Relaxed surfaces of CdO3Na4 (I-4m2)

Miller indices refer to the conventional cell with roughly a = 3.8 Å, c = 16.1 Å. A slab's termination, or an adsorbate's site, needn't be the most stable one. Unless it was free, the lattice is the bulk crystal's, which may come from another functional.

A (103) slab (8 Cd, 32 Na and 24 O atoms), relaxed in r2SCAN+rVV10 with the first 26 atoms held:
64
Lattice="7.6219 0 0 -1.9055 9.7722 0 0 0 27.1836" pbc="T T F"
O 0 4.094 11.44
O 3.811 4.094 11.44
O 1.905 0.96 11.529
O 5.716 0.96 11.529
O 1.905 7.413 11.484
O 5.716 7.413 11.484
Na 0 8.339 12.152
Na 3.811 8.339 12.152
Na 1.905 5.373 12.362
Na 5.716 5.373 12.362
Na 0 3.82 13.592
Na 3.811 3.82 13.592
Cd 1.905 0.855 13.803
Cd 5.716 0.855 13.803
Na 1.905 7.662 14.013
Na 5.716 7.662 14.013
O 0 1.865 14.531
O 3.811 1.865 14.531
O 1.905 5.184 14.575
O 5.716 5.184 14.575
O 0 8.503 14.62
O 3.811 8.503 14.62
Na 0 6.109 15.243
Na 3.811 6.109 15.243
Na 1.905 3.144 15.453
Na 5.716 3.144 15.453
Na 0.009 8.543 7.296
Na 3.81 9.112 7.586
Na -0.097 2.109 7.926
Na 3.917 2.1 7.934
Cd 1.935 5.042 8.227
Cd 5.719 5.177 8.158
O 0.041 6.312 8.283
O 3.791 6.321 8.343
O -1.784 9.638 8.268
O 1.79 9.634 8.28
O 5.719 3.155 8.527
O 1.909 2.993 8.575
Na 1.908 0.795 9.091
Na 1.932 7.666 9.184
Na 5.676 7.71 9.224
Na -0.003 6.138 10.556
Na 3.817 6.133 10.591
Na 3.888 0.205 10.713
Na 7.549 0.235 10.719
Cd 5.714 2.965 10.745
Cd 1.906 3.035 10.864
Na -0.044 1.523 16.743
Na 3.847 1.583 16.771
Cd 0.042 8.552 16.804
Cd 3.758 8.551 16.794
Na 1.909 5.297 16.945
O 0.133 6.454 17.622
O 3.674 6.47 17.633
O 5.728 2.688 17.678
O 1.915 3.002 17.653
O 5.728 9.327 17.845
O 1.886 9.428 17.917
Na -0.189 4.099 18.097
Na 4.021 4.11 18.113
Na 5.719 7.023 18.287
Na 1.895 0.985 18.692
Na 1.89 7.329 18.748
Na 5.74 0.786 18.787

A (100) slab (6 Cd, 24 Na and 18 O atoms), relaxed in r2SCAN+rVV10 with the first 16 atoms held:
48
Lattice="3.811 0 0 0 15.8516 0 0 0 24.3474" pbc="T T F"
Na 1.905 2.282 11.221
O 0 3.963 11.221
Na 1.905 5.104 11.221
Cd 1.905 7.926 11.221
O 0 9.171 11.221
Na 1.905 10.747 11.221
Na 1.905 13.57 11.221
O 0 14.607 11.221
Cd 0 0 13.126
O 1.905 1.245 13.126
Na 0 2.822 13.126
Na 0 5.644 13.126
O 1.905 6.681 13.126
Na 0 10.207 13.126
O 1.905 11.889 13.126
Na 0 13.03 13.126
Na 1.905 5.383 7.117
Na 1.905 11.065 7.128
Na 1.905 15.431 7.136
Na 1.905 2.789 7.224
O 0 4.168 7.4
O 0 9.299 7.4
O 0 14.735 7.657
Cd 1.905 8.39 8.051
Na 0 13.037 8.986
O 1.905 1.408 9.111
Na 0 2.862 9.228
Na 0 5.579 9.247
O 1.905 6.692 9.334
Na 0 10.408 9.344
O 1.905 11.699 9.255
Cd 0 0.068 9.448
Cd 1.905 7.994 14.899
Na 1.905 2.482 15.003
O 0 14.618 15.013
O 0 3.773 15.093
Na 1.905 10.788 15.119
Na 1.905 13.505 15.101
O 0 9.334 15.237
Na 1.905 5.111 15.362
Cd 0 0.464 16.297
O 1.905 6.809 16.691
O 1.905 1.373 16.947
O 1.905 12.094 16.947
Na 0 10.715 17.123
Na 0 3.139 17.219
Na 0 7.505 17.211
Na 0 13.309 17.231

A (103) slab (4 Cd, 16 Na and 12 O atoms), relaxed in r2SCAN+rVV10 with the first 14 atoms held:
32
Lattice="3.811 0 0 -1.9055 9.7722 0 0 0 25.9541" pbc="T T F"
Cd 1.905 3.084 10.712
Na 0 0.119 10.922
O 0 4.094 11.44
O 1.905 0.96 11.529
O 1.905 7.413 11.484
Na 0 8.339 12.152
Na 1.905 5.373 12.362
Na 0 3.82 13.592
Cd 1.905 0.855 13.803
Na 1.905 7.662 14.013
O 0 1.865 14.531
O 1.905 5.184 14.575
O 0 8.503 14.62
Na 0 6.109 15.243
Na 0 8.484 7.269
Na 0 2.149 7.632
Cd 1.905 5.059 8.117
O 1.905 9.614 8.21
O 0 6.304 8.279
O 1.905 2.974 8.44
Na 1.905 0.753 9.063
Na 1.905 7.655 9.216
Na 0 6.132 10.573
Na 1.905 3.011 15.744
Na 1.905 9.67 15.883
Na 1.905 5.353 17.066
O 0 6.153 17.575
O 1.905 3.233 17.958
Cd 0 8.146 17.979
O 1.905 9.36 18.1
Na 1.905 1.148 18.531
Na 0 4.11 18.654

A (101) slab (6 Cd, 24 Na and 18 O atoms), relaxed in r2SCAN+rVV10 with the first 18 atoms held:
48
Lattice="7.6219 0 0 -1.9055 8.1517 0 0 0 25.9362" pbc="T T F"
Na 0 1.853 11.115
Na 3.811 1.853 11.115
Na 0 4.597 11.775
Na 3.811 4.597 11.775
O 1.905 5.605 12.017
O 5.716 5.605 12.017
Na 1.905 0.882 12.842
Na 5.716 0.882 12.842
O 0 2.517 13.235
O 3.811 2.517 13.235
Na 1.905 3.627 13.502
Na 5.716 3.627 13.502
Cd 1.905 6.37 14.161
Cd 5.716 6.37 14.161
O 0 7.581 14.452
O 3.811 7.581 14.452
Na 0 0.962 14.821
Na 3.811 0.962 14.821
Na -0.006 5.034 7.981
Na 3.806 5.741 8.112
Na -0.016 7.642 8.456
O 5.862 6.349 8.586
O 1.748 6.371 8.58
Na 5.7 1.955 8.977
Na 1.941 2.217 9.056
O -0.001 3.326 9.462
O 3.806 3.424 9.534
Na 5.721 4.495 9.83
Na 1.894 4.573 9.869
Cd 5.624 7.262 10.545
O 1.91 0.46 10.578
Cd 1.977 7.281 10.552
O 5.712 0.446 10.691
Na -0.038 3.611 15.487
Na 3.853 3.569 15.538
O 1.922 4.569 15.526
O 5.704 4.743 15.729
Na 1.811 0.217 16.679
Na 5.806 0.238 16.693
O -0.012 1.736 16.855
O 3.818 1.591 17.062
Cd 1.904 5.848 17.186
Na 1.876 2.745 17.469
Na 5.748 2.817 17.492
Cd 5.71 6.092 17.485
O 0.107 6.617 18.052
O 3.697 6.621 18.058
Na 1.911 8.121 18.775

A (102) slab (6 Cd, 24 Na and 18 O atoms), relaxed in r2SCAN+rVV10 with the first 20 atoms held:
48
Lattice="3.811 0 0 0 17.5889 0 0 0 24.6291" pbc="T T F"
O 0 12.338 10.305
Na 0 16.829 10.35
Cd 1.905 4.666 10.845
O 1.905 9.063 10.845
Na 0 10.092 11.339
O 0 5.788 11.384
Na 0 1.784 11.573
Na 1.905 15.517 11.833
O 1.905 2.718 12.022
Na 1.905 7.209 12.067
Cd 0 12.635 12.562
O 0 17.032 12.562
Na 1.905 0.471 13.056
O 1.905 13.757 13.101
Na 1.905 9.753 13.29
Na 0 5.896 13.551
O 0 10.687 13.74
Na 0 15.178 13.785
Cd 1.905 3.014 14.279
O 1.905 7.412 14.279
Na 0 11.586 6.63
O 1.905 11.038 7.306
Na 1.905 8.925 7.682
O 0 7.139 7.878
Na 0 3.184 8.021
Cd 1.905 6.09 8.067
Na 1.905 17.378 8.254
O 1.905 4.057 8.698
O 0 1.019 9.039
Na 1.905 11.348 9.494
Cd 0 14.195 9.461
O 1.905 15.47 9.547
Na 1.905 2.048 9.669
Na 0 7.798 10.061
Na 0 17.516 14.934
O 0 4.073 15.081
Na 0 8.372 15.17
Na 1.905 13.903 15.338
O 1.905 1.106 15.484
Na 1.905 5.694 15.703
Cd 0 11.203 15.857
O 0 15.443 16.028
Na 0 2.226 16.367
Na 1.905 16.459 16.668
O 1.905 12.311 16.819
O 0 9.473 17.087
Na 0 13.517 17.442
Na 1.905 10.094 17.856
